Relaxed structures: Pbam Ru5Si3(010) on P4/nmm ZrSiS(001)

5 cells of Ru5Si3(010) on 8 of ZrSiS(001), with [100] along [110]; the film is strained by −0.2% and −4.2% in the plane and +2.5% along its normal. The learned potential PET-MAD placed the film on the substrate, for up to three pairs of terminations. DFT then relaxed up to 6 Å on each side of the interface, with the rest of the substrate held and the rest of the film rigid, and the same atoms of each slab alone.

The interface (75 Ru, 32 S, 77 Si and 32 Zr atoms), relaxed in r2SCAN+rVV10:
216
Lattice="3.5438 3.5438 0 -14.1752 14.1752 0 0 0 43.2" pbc="T T F"
S -1.771 3.546 6.697
S 1.773 3.546 6.697
S -5.315 7.09 6.697
S -1.771 7.09 6.697
S -8.859 10.634 6.697
S -5.315 10.634 6.697
S -12.402 14.177 6.697
S -8.859 14.177 6.697
Zr 0.002 1.774 7.653
Zr -3.542 5.317 7.653
Zr 0.002 5.317 7.653
Zr -7.086 8.861 7.653
Zr -3.542 8.861 7.653
Zr -10.63 12.405 7.653
Zr -7.086 12.405 7.653
Zr -10.63 15.949 7.653
Si -1.772 1.772 9.814
Si 1.772 1.772 9.814
Si -0.002 3.545 9.814
Si 3.542 3.545 9.814
Si -5.316 5.315 9.814
Si -1.772 5.316 9.814
Si -3.546 7.088 9.814
Si -0.002 7.088 9.814
Si -8.86 8.859 9.814
Si -5.316 8.859 9.814
Si -7.089 10.632 9.814
Si -3.546 10.632 9.814
Si -12.403 12.403 9.814
Si -8.86 12.403 9.814
Si -10.633 14.176 9.814
Si -7.089 14.176 9.814
Zr -1.772 3.544 11.975
Zr 1.772 3.544 11.975
Zr -5.316 7.088 11.975
Zr -1.772 7.088 11.975
Zr -8.859 10.631 11.975
Zr -5.316 10.631 11.975
Zr -12.403 14.175 11.975
Zr -8.86 14.175 11.975
S 0 1.772 12.859
S -3.544 5.316 12.859
S 0 5.316 12.859
S -7.088 8.86 12.859
S -3.544 8.86 12.859
S -10.631 12.403 12.859
S -7.088 12.403 12.859
S -10.631 15.947 12.859
S -1.772 3.544 14.842
S 1.772 3.544 14.842
S -5.316 7.088 14.842
S -1.772 7.088 14.842
S -8.859 10.631 14.842
S -5.316 10.631 14.842
S -12.403 14.175 14.842
S -8.86 14.175 14.842
Zr 0 1.772 15.726
Zr -3.544 5.316 15.726
Zr 0 5.316 15.726
Zr -7.088 8.86 15.726
Zr -3.544 8.86 15.726
Zr -10.631 12.403 15.726
Zr -7.088 12.403 15.726
Zr -10.631 15.947 15.726
Si -1.769 1.779 17.917
Si -3.541 3.555 17.917
Si 0.003 3.553 17.918
Si -1.776 5.31 17.917
Si -7.082 7.102 17.907
Si -3.544 7.089 17.907
Si -8.845 8.864 17.907
Si -5.309 8.872 17.913
Si -1.772 8.858 17.907
Si -7.074 10.637 17.913
Si -12.392 12.405 17.917
Si -8.857 12.402 17.906
Si -14.166 14.177 17.917
Si -10.637 14.17 17.917
Si -7.088 14.174 17.907
Si -12.393 15.949 17.918
Zr -1.794 3.554 20.104
Zr 1.796 3.564 20.089
Zr -5.32 7.097 20.071
Zr -1.767 7.074 20.059
Zr -8.849 10.626 20.071
Zr -5.278 10.669 20.077
Zr -12.391 14.15 20.105
Zr -8.871 14.178 20.058
S -0.01 1.76 20.947
S -3.499 8.892 20.92
S -7.054 12.447 20.919
S 0.006 5.361 20.959
S -10.582 15.951 20.961
S -3.637 5.338 21.125
S -7.061 8.884 21.062
S -10.605 12.306 21.124
Ru -0.215 6.975 22.664
Ru -8.961 15.717 22.662
Ru -5.904 12.899 22.846
Ru 2.608 4.364 22.889
Ru -3.028 10.03 22.85
Si -4.633 8.278 23.19
Si -7.657 11.299 23.191
Si 0.946 2.702 23.282
Si -1.795 5.413 23.298
Si -10.517 14.134 23.298
Ru -6.986 8.946 23.394
Ru -4.111 5.899 23.502
Ru -10.035 11.818 23.505
Ru -1.402 3.11 23.875
Ru -12.82 14.529 23.876
Ru -2.452 7.779 24.315
Ru -5.272 10.659 24.295
Ru -8.154 13.478 24.315
Ru 0.368 4.896 24.425
Ru -11.035 16.3 24.425
Si -0.38 7.051 25.282
Si -8.88 15.553 25.28
Ru -5.162 7.927 25.403
Si -3.313 9.786 25.436
Ru -8.003 10.77 25.404
Si -6.145 12.619 25.433
Si 2.428 4.183 25.494
Ru 0.584 2.341 25.621
Ru -2.264 5.203 25.567
Ru -10.728 13.668 25.568
Si -5.953 9.977 26.518
Ru -2.001 2.629 26.612
Ru -4.848 5.428 26.645
Si -3.099 7.221 26.576
Ru -10.502 11.083 26.643
Si -8.71 12.834 26.576
Ru -13.302 13.93 26.613
Si -0.232 4.4 26.657
Ru -7.69 8.241 26.685
Si -11.531 15.699 26.657
Ru -1.09 6.371 27.734
Ru -3.99 9.135 27.692
Ru -6.795 11.942 27.692
Ru -9.56 14.842 27.734
Ru 1.762 3.519 27.761
Si -0.108 1.647 28.043
Si -2.941 4.489 28.046
Si -11.44 12.99 28.046
Si -5.822 7.265 28.064
Si -8.665 10.109 28.064
Ru -0.78 3.81 28.879
Ru -3.615 6.645 28.879
Ru -6.45 9.481 28.879
Ru -9.285 12.316 28.879
Ru -12.12 15.151 28.879
Ru 0.992 5.584 29.353
Ru -1.843 8.419 29.353
Ru -4.678 11.254 29.353
Ru -7.513 14.089 29.353
Ru -10.348 16.924 29.353
Si 1.681 3.438 30.27
Si -1.154 6.273 30.27
Si -3.989 9.108 30.27
Si -6.824 11.943 30.27
Si -9.659 14.778 30.27
Ru -0.01 1.747 30.516
Ru -2.845 4.582 30.516
Ru -5.68 7.417 30.516
Ru -8.515 10.252 30.516
Ru -11.35 13.087 30.516
Si -2.01 2.582 31.597
Ru -0.243 4.351 31.612
Si -4.845 5.417 31.597
Ru -3.078 7.186 31.612
Si -7.68 8.252 31.597
Ru -5.913 10.021 31.612
Si -10.515 11.087 31.597
Ru -8.748 12.856 31.612
Si -13.35 13.922 31.597
Ru -11.583 15.691 31.612
Ru 2.38 4.138 32.707
Ru -0.455 6.973 32.707
Ru -3.29 9.808 32.707
Ru -6.125 12.643 32.707
Ru -8.96 15.478 32.707
Si 0.708 2.466 33.048
Si -2.127 5.301 33.048
Si -4.962 8.136 33.048
Si -7.797 10.971 33.048
Si -10.632 13.806 33.048
Ru -1.482 3.112 33.864
Ru -4.317 5.947 33.864
Ru -7.152 8.782 33.864
Ru -9.988 11.617 33.864
Ru -12.823 14.452 33.864
Ru 0.278 4.871 34.287
Ru -2.557 7.706 34.287
Ru -5.392 10.541 34.287
Ru -8.227 13.376 34.287
Ru -11.062 16.211 34.287
Si 2.494 4.255 35.174
Si -0.341 7.09 35.174
Si -3.176 9.925 35.174
Si -6.011 12.76 35.174
Si -8.846 15.595 35.174
Ru 0.639 2.397 35.6
Ru -2.196 5.231 35.6
Ru -5.031 8.067 35.6
Ru -7.866 10.902 35.6
Ru -10.701 13.737 35.6
Ru -2.109 2.488 36.464
Ru -4.944 5.323 36.464
Ru -7.779 8.159 36.464
Ru -10.614 10.994 36.464
Ru -13.449 13.829 36.464
Si -0.294 4.301 36.568
Si -3.129 7.136 36.568
Si -5.964 9.971 36.568
Si -8.799 12.806 36.568
Si -11.634 15.642 36.568

The strained slab of Pbam Ru5Si3(010) alone (75 Ru and 45 Si atoms), relaxed in r2SCAN+rVV10:
120
Lattice="3.5438 3.5438 0 -14.1752 14.1752 0 0 0 26.88" pbc="T T F"
Ru -0.8 0.951 6.69
Si 1.005 2.757 6.738
Ru -3.637 3.785 6.688
Si -1.83 5.592 6.738
Ru -6.47 6.62 6.689
Si -4.664 8.426 6.738
Ru -9.305 9.457 6.691
Si -7.5 11.263 6.738
Ru -12.143 12.29 6.688
Si -10.336 14.097 6.738
Ru -1.387 3.202 7.553
Ru -4.22 6.035 7.554
Ru -7.055 8.87 7.553
Ru -9.892 11.708 7.554
Ru -12.725 14.54 7.553
Ru 0.335 4.921 7.921
Ru -2.5 7.756 7.922
Ru -5.336 10.591 7.921
Ru -8.171 13.426 7.921
Ru -11.006 16.261 7.921
Si 2.409 4.16 9.029
Si -0.425 6.996 9.028
Si -3.261 9.831 9.028
Si -6.096 12.665 9.029
Si -8.93 15.501 9.027
Ru 0.61 2.362 9.155
Ru -2.224 5.197 9.157
Ru -5.059 8.032 9.156
Ru -7.895 10.867 9.155
Ru -10.729 13.703 9.157
Ru -1.958 2.629 10.168
Si -0.18 4.406 10.227
Ru -4.793 5.463 10.168
Si -3.015 7.242 10.228
Ru -7.628 8.298 10.168
Si -5.85 10.077 10.227
Ru -10.463 11.134 10.168
Si -8.685 12.911 10.227
Ru -13.298 13.969 10.168
Si -11.521 15.747 10.227
Ru 1.792 3.543 11.337
Ru -1.043 6.378 11.337
Ru -3.878 9.213 11.337
Ru -6.713 12.048 11.337
Ru -9.548 14.883 11.337
Si -0.072 1.679 11.646
Si -2.907 4.514 11.646
Si -5.742 7.349 11.646
Si -8.578 10.184 11.646
Si -11.413 13.019 11.646
Ru -0.739 3.847 12.483
Ru -3.574 6.682 12.483
Ru -6.409 9.517 12.483
Ru -9.244 12.352 12.483
Ru -12.079 15.187 12.483
Ru 1.033 5.62 12.957
Ru -1.802 8.455 12.957
Ru -4.637 11.29 12.957
Ru -7.472 14.125 12.957
Ru -10.307 16.96 12.957
Si 1.722 3.474 13.874
Si -1.113 6.309 13.874
Si -3.948 9.144 13.874
Si -6.783 11.979 13.874
Si -9.618 14.814 13.874
Ru 0.031 1.783 14.119
Ru -2.804 4.618 14.119
Ru -5.639 7.453 14.119
Ru -8.474 10.288 14.119
Ru -11.309 13.123 14.119
Si -1.969 2.618 15.201
Ru -0.202 4.387 15.216
Si -4.804 5.453 15.201
Ru -3.037 7.222 15.216
Si -7.639 8.288 15.201
Ru -5.872 10.057 15.216
Si -10.474 11.123 15.201
Ru -8.707 12.892 15.216
Si -13.309 13.958 15.201
Ru -11.542 15.727 15.216
Ru 2.421 4.174 16.311
Ru -0.414 7.009 16.311
Ru -3.249 9.844 16.311
Ru -6.084 12.679 16.311
Ru -8.919 15.514 16.311
Si 0.749 2.502 16.651
Si -2.086 5.338 16.651
Si -4.921 8.173 16.651
Si -7.756 11.008 16.651
Si -10.591 13.843 16.651
Ru -1.441 3.148 17.467
Ru -4.276 5.983 17.467
Ru -7.112 8.818 17.467
Ru -9.947 11.653 17.467
Ru -12.782 14.488 17.467
Ru 0.319 4.908 17.89
Ru -2.516 7.743 17.89
Ru -5.351 10.578 17.89
Ru -8.186 13.413 17.89
Ru -11.021 16.248 17.89
Si 2.535 4.291 18.778
Si -0.3 7.126 18.778
Si -3.135 9.961 18.778
Si -5.97 12.796 18.778
Si -8.805 15.632 18.778
Ru 0.68 2.433 19.203
Ru -2.155 5.268 19.203
Ru -4.99 8.103 19.203
Ru -7.825 10.938 19.203
Ru -10.66 13.773 19.203
Ru -2.068 2.525 20.067
Ru -4.903 5.36 20.067
Ru -7.738 8.195 20.067
Ru -10.573 11.03 20.067
Ru -13.408 13.865 20.067
Si -0.253 4.338 20.172
Si -3.088 7.173 20.172
Si -5.923 10.008 20.172
Si -8.758 12.843 20.172
Si -11.593 15.678 20.172

The interface (75 Ru, 32 S, 77 Si and 32 Zr atoms), relaxed in r2SCAN+rVV10:
216
Lattice="3.5438 3.5438 0 -14.1752 14.1752 0 0 0 43.2" pbc="T T F"
S -1.771 3.546 6.779
S 1.773 3.546 6.779
S -5.315 7.09 6.779
S -1.771 7.09 6.779
S -8.859 10.634 6.779
S -5.315 10.634 6.779
S -12.402 14.177 6.779
S -8.859 14.177 6.779
Zr 0.002 1.774 7.735
Zr -3.542 5.317 7.735
Zr 0.002 5.317 7.735
Zr -7.086 8.861 7.735
Zr -3.542 8.861 7.735
Zr -10.63 12.405 7.735
Zr -7.086 12.405 7.735
Zr -10.63 15.949 7.735
Si -1.772 1.772 9.896
Si 1.772 1.772 9.896
Si -0.002 3.545 9.896
Si 3.542 3.545 9.896
Si -5.316 5.315 9.896
Si -1.772 5.316 9.896
Si -3.546 7.088 9.896
Si -0.002 7.088 9.896
Si -8.86 8.859 9.896
Si -5.316 8.859 9.896
Si -7.089 10.632 9.896
Si -3.546 10.632 9.896
Si -12.403 12.403 9.896
Si -8.86 12.403 9.896
Si -10.633 14.176 9.896
Si -7.089 14.176 9.896
Zr -1.772 3.544 12.057
Zr 1.772 3.544 12.057
Zr -5.316 7.088 12.057
Zr -1.772 7.088 12.057
Zr -8.859 10.631 12.057
Zr -5.316 10.631 12.057
Zr -12.403 14.175 12.057
Zr -8.86 14.175 12.057
S 0 1.772 12.941
S -3.544 5.316 12.941
S 0 5.316 12.941
S -7.088 8.86 12.941
S -3.544 8.86 12.941
S -10.631 12.403 12.941
S -7.088 12.403 12.941
S -10.631 15.947 12.941
S -1.772 3.544 14.924
S 1.772 3.544 14.924
S -5.316 7.088 14.924
S -1.772 7.088 14.924
S -8.859 10.631 14.924
S -5.316 10.631 14.924
S -12.403 14.175 14.924
S -8.86 14.175 14.924
Zr 0 1.772 15.808
Zr -3.544 5.316 15.808
Zr 0 5.316 15.808
Zr -7.088 8.86 15.808
Zr -3.544 8.86 15.808
Zr -10.631 12.403 15.808
Zr -7.088 12.403 15.808
Zr -10.631 15.947 15.808
Si 0.006 0.015 18.006
Si -1.757 1.778 18.006
Si 1.777 1.786 18.008
Si -3.541 3.548 17.99
Si 0.014 3.549 18.008
Si -5.311 5.327 17.975
Si -1.769 5.318 17.987
Si -7.085 7.088 17.994
Si -3.547 7.088 17.984
Si -8.859 8.862 17.994
Si -5.31 8.865 17.995
Si -10.62 10.636 17.975
Si -7.082 10.637 17.995
Si -12.399 12.406 17.99
Si -8.859 12.4 17.984
Si -10.629 14.178 17.987
Zr -1.791 7.121 20.135
Zr -8.826 14.156 20.135
Zr -1.754 3.544 20.167
Zr 1.807 3.579 20.197
Zr -5.305 7.078 20.151
Zr -8.869 10.642 20.151
Zr -5.31 10.637 20.167
Zr -12.403 14.193 20.167
S -3.602 5.31 21.041
S 0.01 5.371 21.048
S -7.134 8.813 21.011
S -10.638 12.345 21.041
S -10.576 15.958 21.049
S -3.455 8.868 21.084
S -7.08 12.493 21.084
S 0.08 1.852 21.189
Ru -1.69 8.63 22.888
Ru -7.319 14.259 22.889
Ru 1.214 5.73 23.038
Ru -10.219 17.164 23.038
Si -0.848 4.165 23.137
Ru -7.91 8.041 23.082
Si -6.104 9.845 23.099
Si -11.783 15.102 23.137
Si -3.26 6.716 23.193
Si -9.233 12.689 23.193
Ru 0.538 2.312 23.491
Ru -5.188 7.87 23.944
Ru -8.079 10.762 23.945
Si -0.806 6.662 24.122
Si -9.287 15.144 24.121
Si 2.32 4.095 24.448
Ru -2.667 4.792 24.381
Si -3.312 9.801 24.446
Si -6.148 12.638 24.447
Ru -11.158 13.283 24.381
Ru 0.046 4.626 25.288
Ru -2.763 7.552 25.321
Ru -5.559 10.391 25.307
Ru -8.398 13.187 25.322
Ru -11.324 15.996 25.288
Ru -1.508 2.712 25.642
Ru -13.238 14.442 25.643
Ru -7.325 8.625 25.729
Ru -4.614 5.856 25.78
Ru -10.094 11.336 25.78
Ru -0.5 6.866 26.648
Si -5.201 7.988 26.597
Si -7.962 10.749 26.597
Ru -9.084 15.45 26.649
Si -2.315 5.13 26.703
Si -10.821 13.635 26.703
Si 0.471 2.246 26.813
Ru -3.525 9.625 26.908
Ru -6.325 12.425 26.908
Ru 2.11 3.884 26.955
Si -2.199 2.419 27.973
Ru -0.475 4.234 27.983
Si -5.023 5.227 28.005
Ru -3.214 7 27.973
Si -7.862 8.087 28
Ru -6.104 9.847 28.024
Si -10.722 10.927 28.006
Ru -8.951 12.737 27.973
Si -13.531 13.75 27.973
Ru -11.718 15.476 27.983
Ru -0.207 1.567 29.077
Ru -3.042 4.402 29.077
Ru -5.877 7.237 29.077
Ru -8.712 10.072 29.077
Ru -11.547 12.907 29.077
Si 1.483 3.26 29.319
Si -1.352 6.095 29.319
Si -4.188 8.93 29.319
Si -7.022 11.765 29.319
Si -9.857 14.6 29.319
Ru 0.796 5.403 30.236
Ru -2.039 8.238 30.236
Ru -4.874 11.073 30.236
Ru -7.709 13.908 30.236
Ru -10.544 16.743 30.236
Ru -0.976 3.633 30.709
Ru -3.811 6.468 30.709
Ru -6.646 9.303 30.709
Ru -9.481 12.138 30.709
Ru -12.316 14.973 30.709
Si -0.287 1.486 31.627
Si -3.122 4.321 31.627
Si -5.958 7.157 31.627
Si -8.793 9.992 31.627
Si -11.628 12.827 31.627
Ru 1.571 3.346 31.838
Ru -1.264 6.181 31.838
Ru -4.099 9.016 31.838
Ru -6.934 11.851 31.838
Ru -9.769 14.686 31.838
Ru -2.209 2.401 33.028
Si -0.428 4.183 32.951
Ru -5.044 5.236 33.028
Si -3.264 7.018 32.951
Ru -7.879 8.072 33.028
Si -6.099 9.853 32.951
Ru -10.714 10.907 33.028
Si -8.934 12.688 32.951
Ru -13.55 13.742 33.028
Si -11.769 15.523 32.951
Ru 0.39 2.167 34.031
Ru -2.445 5.001 34.031
Ru -5.28 7.837 34.031
Ru -8.116 10.672 34.031
Ru -10.951 13.507 34.031
Si 2.188 3.963 34.177
Si -0.647 6.798 34.177
Si -3.482 9.633 34.177
Si -6.317 12.468 34.177
Si -9.152 15.303 34.177
Ru 0.044 4.656 35.255
Ru -2.791 7.491 35.255
Ru -5.626 10.326 35.255
Ru -8.461 13.161 35.255
Ru -11.296 15.996 35.255
Ru -1.68 2.929 35.711
Ru -4.515 5.764 35.711
Ru -7.35 8.599 35.711
Ru -10.185 11.434 35.711
Ru -13.02 14.269 35.711
Si 0.774 2.553 36.438
Si -2.061 5.388 36.438
Si -4.896 8.223 36.438
Si -7.731 11.058 36.438
Si -10.566 13.893 36.438
Ru 2.488 4.264 36.494
Ru -0.347 7.099 36.494
Ru -3.182 9.934 36.494
Ru -6.017 12.769 36.494
Ru -8.852 15.604 36.494

The strained slab of Pbam Ru5Si3(010) alone (75 Ru and 45 Si atoms), relaxed in r2SCAN+rVV10:
120
Lattice="3.5438 3.5438 0 -14.1752 14.1752 0 0 0 26.88" pbc="T T F"
Si -6.079 9.873 6.689
Si -0.622 4.226 6.766
Si -3.215 6.824 6.762
Ru -7.882 8.07 6.843
Si -9.128 12.736 6.762
Si -11.726 15.33 6.766
Ru -2.225 2.239 6.86
Ru -5.184 5.201 6.852
Ru -10.751 10.767 6.852
Ru -13.713 13.726 6.86
Ru 0.658 2.435 7.591
Ru -5.064 8.012 7.609
Ru -7.94 10.888 7.61
Si -0.756 6.684 7.746
Si -9.268 15.195 7.746
Ru -2.595 4.847 7.897
Ru -11.105 13.357 7.897
Si -3.262 9.882 8.141
Si -6.07 12.689 8.141
Si 2.438 4.215 8.188
Ru 0.063 4.753 9.037
Ru -2.701 7.523 9.028
Ru -5.512 10.439 9.003
Ru -8.428 13.251 9.028
Ru -11.199 16.014 9.037
Ru -1.53 2.864 9.401
Ru -4.575 5.907 9.412
Ru -7.269 8.684 9.401
Ru -10.044 11.377 9.412
Ru -13.088 14.422 9.401
Si -2.272 5.2 10.297
Si -5.147 8.031 10.271
Si -7.922 10.805 10.273
Si -10.753 13.681 10.297
Si 0.516 2.293 10.398
Ru -0.497 6.946 10.403
Ru -9.006 15.455 10.403
Ru 2.165 3.941 10.606
Ru -3.466 9.662 10.584
Ru -6.29 12.485 10.584
Si -2.159 2.457 11.682
Ru -0.429 4.281 11.676
Si -4.978 5.293 11.688
Ru -3.175 7.047 11.679
Si -7.821 8.131 11.674
Ru -6.055 9.897 11.699
Si -10.658 10.974 11.688
Ru -8.905 12.778 11.679
Si -13.495 13.792 11.682
Ru -11.672 15.523 11.676
Ru -0.164 1.612 12.767
Ru -2.999 4.447 12.767
Ru -5.834 7.282 12.767
Ru -8.669 10.117 12.767
Ru -11.504 12.952 12.767
Si 1.526 3.305 13.009
Si -1.309 6.14 13.009
Si -4.144 8.975 13.009
Si -6.979 11.81 13.009
Si -9.814 14.645 13.009
Ru 0.839 5.448 13.925
Ru -1.996 8.284 13.925
Ru -4.831 11.118 13.925
Ru -7.666 13.953 13.925
Ru -10.501 16.789 13.925
Ru -0.933 3.678 14.399
Ru -3.768 6.513 14.399
Ru -6.603 9.348 14.399
Ru -9.438 12.183 14.399
Ru -12.273 15.018 14.399
Si -0.244 1.532 15.316
Si -3.079 4.367 15.316
Si -5.914 7.202 15.316
Si -8.749 10.037 15.316
Si -11.584 12.872 15.316
Ru 1.614 3.391 15.528
Ru -1.221 6.226 15.528
Ru -4.056 9.061 15.528
Ru -6.891 11.896 15.528
Ru -9.726 14.731 15.528
Si -0.385 4.228 16.641
Si -3.22 7.064 16.641
Si -6.055 9.899 16.641
Si -8.89 12.734 16.641
Si -11.725 15.569 16.641
Ru -2.166 2.447 16.717
Ru -5.001 5.282 16.717
Ru -7.836 8.117 16.717
Ru -10.671 10.952 16.717
Ru -13.506 13.787 16.717
Ru 0.433 2.212 17.721
Ru -2.402 5.047 17.721
Ru -5.237 7.882 17.721
Ru -8.072 10.717 17.721
Ru -10.907 13.552 17.721
Si 2.231 4.008 17.867
Si -0.604 6.843 17.867
Si -3.439 9.678 17.867
Si -6.274 12.513 17.867
Si -9.109 15.348 17.867
Ru 0.087 4.701 18.945
Ru -2.748 7.536 18.945
Ru -5.583 10.371 18.945
Ru -8.418 13.206 18.945
Ru -11.253 16.041 18.945
Ru -1.637 2.974 19.4
Ru -4.472 5.809 19.4
Ru -7.307 8.644 19.4
Ru -10.142 11.479 19.4
Ru -12.977 14.314 19.4
Si 0.818 2.599 20.128
Si -2.018 5.434 20.128
Si -4.853 8.269 20.128
Si -7.688 11.104 20.128
Si -10.523 13.939 20.128
Ru 2.531 4.309 20.184
Ru -0.303 7.144 20.184
Ru -3.139 9.979 20.184
Ru -5.974 12.814 20.184
Ru -8.809 15.649 20.184

The interface (75 Ru, 32 S, 77 Si and 32 Zr atoms), relaxed in r2SCAN+rVV10:
216
Lattice="3.5438 3.5438 0 -14.1752 14.1752 0 0 0 43.2" pbc="T T F"
S -1.771 3.546 6.645
S 1.773 3.546 6.645
S -5.315 7.09 6.645
S -1.771 7.09 6.645
S -8.859 10.634 6.645
S -5.315 10.634 6.645
S -12.402 14.177 6.645
S -8.859 14.177 6.645
Zr 0.002 1.774 7.601
Zr -3.542 5.317 7.601
Zr 0.002 5.317 7.601
Zr -7.086 8.861 7.601
Zr -3.542 8.861 7.601
Zr -10.63 12.405 7.601
Zr -7.086 12.405 7.601
Zr -10.63 15.949 7.601
Si -1.772 1.772 9.762
Si 1.772 1.772 9.762
Si -0.002 3.545 9.762
Si 3.542 3.545 9.762
Si -5.316 5.315 9.762
Si -1.772 5.316 9.762
Si -3.546 7.088 9.762
Si -0.002 7.088 9.762
Si -8.86 8.859 9.762
Si -5.316 8.859 9.762
Si -7.089 10.632 9.762
Si -3.546 10.632 9.762
Si -12.403 12.403 9.762
Si -8.86 12.403 9.762
Si -10.633 14.176 9.762
Si -7.089 14.176 9.762
Zr -1.772 3.544 11.923
Zr 1.772 3.544 11.923
Zr -5.316 7.088 11.923
Zr -1.772 7.088 11.923
Zr -8.859 10.631 11.923
Zr -5.316 10.631 11.923
Zr -12.403 14.175 11.923
Zr -8.86 14.175 11.923
S 0 1.772 12.807
S -3.544 5.316 12.807
S 0 5.316 12.807
S -7.088 8.86 12.807
S -3.544 8.86 12.807
S -10.631 12.403 12.807
S -7.088 12.403 12.807
S -10.631 15.947 12.807
S -1.772 3.544 14.79
S 1.772 3.544 14.79
S -5.316 7.088 14.79
S -1.772 7.088 14.79
S -8.859 10.631 14.79
S -5.316 10.631 14.79
S -12.403 14.175 14.79
S -8.86 14.175 14.79
Zr 0 1.772 15.674
Zr -3.544 5.316 15.674
Zr 0 5.316 15.674
Zr -7.088 8.86 15.674
Zr -3.544 8.86 15.674
Zr -10.631 12.403 15.674
Zr -7.088 12.403 15.674
Zr -10.631 15.947 15.674
Si -1.775 1.776 17.844
Si -5.316 5.316 17.849
Si -7.087 7.087 17.849
Si -10.627 10.628 17.844
Si -3.546 3.548 17.857
Si 0 3.549 17.855
Si 3.542 3.543 17.87
Si -1.771 5.327 17.858
Si -3.547 7.086 17.855
Si -8.855 8.857 17.856
Si -5.317 8.856 17.854
Si -7.076 10.632 17.858
Si -8.854 12.403 17.855
Si -10.637 14.171 17.872
Si -12.407 15.941 17.872
Si -8.86 15.945 17.87
Zr -1.763 3.541 20.007
Zr 1.757 3.58 20.02
Zr -5.327 7.076 20.001
Zr -1.778 7.111 20.04
Zr -8.863 10.639 20.006
Zr -5.292 10.624 20.039
Zr -8.823 14.16 20.02
Zr -12.411 14.166 20.055
S -0.098 1.784 20.923
S -3.597 5.292 20.935
S 0.063 5.361 20.932
S -7.111 8.805 20.934
S -3.544 8.861 20.89
S -10.618 12.304 20.924
S -7.042 12.465 20.93
S -10.599 15.979 20.969
Ru 1.685 5.371 22.725
Ru -7.028 14.084 22.725
Ru -4.771 4.839 22.97
Ru -7.56 7.625 22.967
Ru -13.284 13.288 23.019
Si -0.181 3.686 23.191
Si -2.901 6.593 23.178
Si -5.807 9.495 23.178
Si -8.711 12.215 23.191
Si -11.573 15 23.202
Si 2.469 3.486 24.105
Si -0.329 6.4 24.065
Si -5.997 12.069 24.063
Si -8.911 14.866 24.107
Si -3.152 9.246 24.222
Ru 0.66 1.738 24.338
Ru -2.13 4.594 24.277
Ru -4.922 7.476 24.268
Ru -7.803 10.267 24.277
Ru -10.659 13.057 24.338
Ru 0.566 4.469 25.254
Ru -7.929 12.962 25.254
Ru -2.285 7.261 25.365
Ru -5.137 10.113 25.364
Ru -10.867 15.705 25.366
Si -4.014 5.554 25.641
Si -6.843 8.385 25.644
Si -12.579 13.994 25.653
Si -1.11 2.773 25.759
Si -9.625 11.288 25.759
Ru -3.338 3.381 26.465
Ru 3.009 4.065 26.498
Ru -6.16 6.238 26.508
Ru -9.018 9.059 26.465
Ru -8.333 15.406 26.499
Ru -1.547 5.148 26.949
Ru -7.249 10.849 26.949
Ru 1.233 2.34 26.959
Ru -4.387 8.01 26.962
Ru -10.057 13.63 26.959
Si 0.54 4.439 27.913
Si -2.282 7.269 27.942
Si -5.129 10.115 27.941
Si -7.958 12.937 27.912
Si -10.792 15.78 27.919
Ru -4.118 5.433 28.117
Ru -6.965 8.279 28.118
Ru -12.627 13.946 28.122
Ru -1.308 2.585 28.155
Ru -9.813 11.09 28.155
Si 0.711 1.767 29.219
Ru 2.481 3.54 29.221
Si -2.124 4.602 29.219
Ru -0.354 6.375 29.221
Si -4.959 7.437 29.219
Ru -3.189 9.21 29.221
Si -7.795 10.273 29.219
Ru -6.024 12.045 29.221
Si -10.63 13.108 29.219
Ru -8.859 14.88 29.221
Ru -0.127 3.756 30.329
Ru -2.961 6.591 30.329
Ru -5.797 9.426 30.329
Ru -8.632 12.261 30.329
Ru -11.467 15.096 30.329
Si 1.563 5.449 30.571
Si -1.272 8.284 30.571
Si -4.107 11.119 30.571
Si -6.942 13.954 30.571
Si -9.777 16.789 30.571
Ru 0.168 1.213 31.488
Ru -2.667 4.048 31.488
Ru -5.502 6.883 31.488
Ru -8.338 9.719 31.488
Ru -11.172 12.554 31.488
Ru 1.944 2.997 31.961
Ru -0.891 5.832 31.961
Ru -3.726 8.667 31.961
Ru -6.561 11.502 31.961
Ru -9.396 14.337 31.961
Si -0.233 3.651 32.814
Si -3.068 6.487 32.814
Si -5.903 9.322 32.814
Si -8.738 12.157 32.814
Si -11.573 14.992 32.814
Ru -1.92 1.965 33.183
Ru -4.755 4.8 33.183
Ru -7.59 7.635 33.183
Ru -10.425 10.47 33.183
Ru -13.26 13.305 33.183
Ru 0.744 1.794 34.172
Si 2.505 3.553 34.208
Ru -2.091 4.629 34.172
Si -0.33 6.388 34.208
Ru -4.926 7.464 34.172
Si -3.165 9.223 34.208
Ru -7.761 10.299 34.172
Si -6 12.059 34.208
Ru -10.596 13.134 34.172
Si -8.835 14.894 34.208
Si -1.276 2.609 35.533
Ru 0.433 4.318 35.488
Si -4.111 5.444 35.533
Ru -2.402 7.153 35.488
Si -6.946 8.279 35.533
Ru -5.237 9.988 35.488
Si -9.781 11.114 35.533
Ru -8.072 12.823 35.488
Si -12.616 13.95 35.533
Ru -10.907 15.658 35.488
Ru 3.001 4.048 36.467
Ru 0.165 6.883 36.467
Ru -2.67 9.718 36.467
Ru -5.505 12.553 36.467
Ru -8.34 15.388 36.467
Ru 1.194 2.246 36.678
Ru -1.641 5.081 36.678
Ru -4.476 7.916 36.678
Ru -7.311 10.751 36.678
Ru -10.146 13.586 36.678
